Relaxed surfaces of Zr3NiN (Cmcm)

Miller indices refer to the conventional cell with roughly a = 3.3 Å, b = 11.1 Å, c = 8.8 Å. A slab's termination, or an adsorbate's site, needn't be the most stable one. Unless it was free, the lattice is the bulk crystal's, which may come from another functional.

A (130) slab (10 N, 10 Ni and 30 Zr atoms), relaxed in r2SCAN:
50
Lattice="7.4429 0 0 0 8.7999 0 0 0 26.1117" pbc="T T F"
Ni 2.043 6.6 7.742
Zr 4.675 6.6 7.761
Zr 7.371 4.934 7.951
Zr 7.371 8.266 7.951
N 5.232 4.412 8.099
N 5.232 8.788 8.099
Zr 3.068 0.524 8.458
Zr 3.068 3.876 8.458
Zr 5.746 2.2 8.633
Ni 0.967 2.2 8.703
Ni 7.35 6.6 9.828
Zr 2.563 6.6 10.141
Zr 5.257 4.943 10.384
Zr 5.257 8.257 10.384
N 3.052 0.024 10.591
N 3.052 4.376 10.591
Zr 0.843 0.539 10.844
Zr 0.843 3.861 10.844
Zr 3.605 2.2 11.093
Ni 6.248 2.2 11.186
Ni 5.064 6.6 12.431
Zr 0.276 6.6 12.564
Zr 3.006 4.938 12.802
Zr 3.006 8.262 12.802
N 0.824 0 13.056
N 0.824 4.4 13.056
Zr 6.086 0.538 13.31
Zr 6.086 3.862 13.31
Zr 1.372 2.2 13.548
Ni 4.027 2.2 13.681
Ni 2.843 6.6 14.926
Zr 5.486 6.6 15.019
Zr 0.805 4.939 15.268
Zr 0.805 8.261 15.268
N 6.039 4.424 15.52
N 6.039 8.776 15.52
Zr 3.835 0.543 15.728
Zr 3.835 3.857 15.728
Zr 6.528 2.2 15.97
Ni 1.741 2.2 16.284
Ni 0.682 6.6 17.409
Zr 3.346 6.6 17.479
Zr 6.023 4.924 17.653
Zr 6.023 8.276 17.653
N 3.859 0.012 18.013
N 3.859 4.388 18.013
Zr 1.72 0.534 18.161
Zr 1.72 3.866 18.161
Zr 4.416 2.2 18.351
Ni 7.048 2.2 18.37

A (011) slab (6 N, 6 Ni and 18 Zr atoms), relaxed in r2SCAN:
30
Lattice="3.3087 0 0 0 14.1599 0 0 0 24.5579" pbc="T T F"
Zr 0 0.811 7.731
Zr 1.654 3.558 7.726
Zr 1.654 7.2 8.367
N 0 8.673 8.723
Ni 0 5.143 8.846
N 1.654 1.643 8.889
Ni 0 12.384 8.93
Zr 1.654 10.169 9.222
Zr 1.654 13.9 10.195
Zr 0 2.458 10.255
Zr 1.654 5.149 10.959
Zr 0 7.889 10.973
Zr 0 11.558 11.695
Ni 1.654 9.564 12.168
N 0 5.957 12.279
N 1.654 13.036 12.279
Ni 1.654 2.349 12.39
Zr 0 0.355 12.863
Zr 0 4.024 13.584
Zr 1.654 6.764 13.599
Zr 0 9.455 14.303
Zr 1.654 12.173 14.363
Zr 1.654 1.744 15.336
Ni 0 13.689 15.628
Ni 0 6.77 15.712
N 1.654 10.27 15.669
N 0 3.24 15.835
Zr 1.654 4.713 16.19
Zr 1.654 8.355 16.832
Zr 0 11.102 16.826

A (023) slab (16 N, 16 Ni and 48 Zr atoms), relaxed in r2SCAN:
80
Lattice="3.3087 0 0 0 37.6473 0 0 0 25.3722" pbc="T T F"
N 0 35.704 7.859
Ni 1.654 31.994 8.404
Ni 0 13.312 8.468
Zr 0 23.301 8.615
Zr 0 26.92 8.568
N 1.654 28.442 8.645
Zr 1.654 36.677 8.568
Zr 1.654 8.235 8.663
N 0 9.757 8.729
Zr 0 17.851 8.673
Zr 1.654 4.627 8.775
Zr 0 29.949 8.929
Zr 1.654 11.275 8.988
Zr 1.654 20.632 9.007
Zr 0 34.032 9.049
Zr 0 1.987 9.166
Zr 1.654 15.199 9.183
Ni 1.654 25.04 9.442
Ni 0 6.368 9.556
N 0 21.634 10.114
N 1.654 2.936 10.272
Ni 1.654 18.138 10.582
Ni 0 37.116 10.791
Zr 1.654 28.115 11.005
Zr 1.654 32.003 10.975
Zr 0 9.425 11.088
Zr 0 13.208 11.133
Zr 1.654 22.648 11.298
N 0 33.563 11.299
N 1.654 14.758 11.389
Zr 0 3.962 11.473
Zr 0 25.447 11.515
Zr 1.654 35.126 11.522
Zr 1.654 6.75 11.62
Zr 0 16.291 11.631
Zr 0 19.956 11.716
Zr 1.654 1.233 11.84
Ni 0 30.072 11.752
Ni 1.654 11.318 11.942
N 1.654 26.498 12.637
N 0 7.825 12.735
Ni 0 23.005 13.43
Zr 0 33.09 13.532
Ni 1.654 4.251 13.62
Zr 1.654 14.367 13.656
Zr 1.654 18.032 13.741
Zr 0 27.573 13.752
Zr 1.654 8.876 13.857
Zr 1.654 30.361 13.899
Zr 0 36.844 13.85
N 0 19.564 13.983
N 1.654 0.76 14.073
Zr 0 11.675 14.074
Zr 1.654 21.115 14.239
Zr 1.654 24.898 14.284
Zr 0 2.32 14.397
Zr 0 6.207 14.367
Ni 1.654 34.854 14.581
Ni 0 16.185 14.79
N 0 31.386 15.1
N 1.654 12.689 15.258
Ni 1.654 27.955 15.816
Ni 0 9.283 15.93
Zr 0 19.124 16.189
Zr 1.654 32.335 16.206
Zr 1.654 0.291 16.323
Zr 1.654 4.374 16.444
Zr 0 13.691 16.365
Zr 0 23.048 16.385
N 1.654 24.566 16.643
Zr 0 29.696 16.597
N 0 5.881 16.727
Zr 1.654 16.472 16.699
Zr 0 26.088 16.709
Zr 1.654 7.402 16.804
Zr 1.654 11.021 16.757
Zr 0 35.293 16.804
Ni 1.654 21.011 16.904
Ni 0 2.329 16.968
N 1.654 36.266 17.513

A (131) slab (10 N, 10 Ni and 30 Zr atoms), relaxed in r2SCAN with the first 19 atoms held:
50
Lattice="7.4429 0 0 2.2063 9.1389 0 0 0 26.213" pbc="T T F"
N 5.237 7.808 11.194
Zr 3.046 8.26 11.59
Zr 3.566 0.659 12.249
Zr 5.221 3.498 12.277
Ni 6.209 0.619 12.389
N 3.03 2.906 12.381
Ni 7.295 5.193 12.373
Zr 0.84 2.314 12.485
Zr 2.495 5.154 12.513
Zr 5.221 6.691 13.172
N 3.03 7.143 13.568
Zr 8.283 7.595 13.964
Zr 3.566 9.132 14.623
Zr 3.015 2.833 14.651
Ni 5.088 4.528 14.748
N 0.824 2.241 14.755
Ni 6.209 9.093 14.763
Zr 6.076 1.649 14.859
Zr 7.732 4.489 14.888
Ni 3.235 2.249 7.646
N 7.453 4.329 7.57
Zr 2.183 4.87 7.636
Zr 0.703 2.236 7.697
Zr 5.314 3.738 7.865
Ni 4.285 6.516 7.854
Zr 6.898 6.468 7.863
Zr 2.132 7.995 8.502
N 7.435 8.409 8.85
Zr 5.276 8.894 9.211
Zr 5.754 1.314 9.762
Ni 2.102 5.923 9.92
Ni 0.932 1.231 9.972
N 5.23 3.568 10.025
Zr 7.451 4.165 9.983
Zr 3.012 2.99 10.092
Zr 4.748 5.823 10.185
Zr 7.445 7.354 10.862
Zr 3.012 6.034 15.572
N 8.273 6.472 15.976
Zr 6.087 6.922 16.276
Zr 0.821 2.166 16.97
Zr 8.852 8.497 16.964
Zr 3.878 0.951 17.113
Ni 4.008 8.397 17.066
N 6.059 1.519 17.179
Zr 5.489 3.745 17.163
Ni 2.836 3.907 17.195
Zr 8.186 5.409 17.871
N 5.995 5.619 18.144
Zr 4.142 6.366 18.535
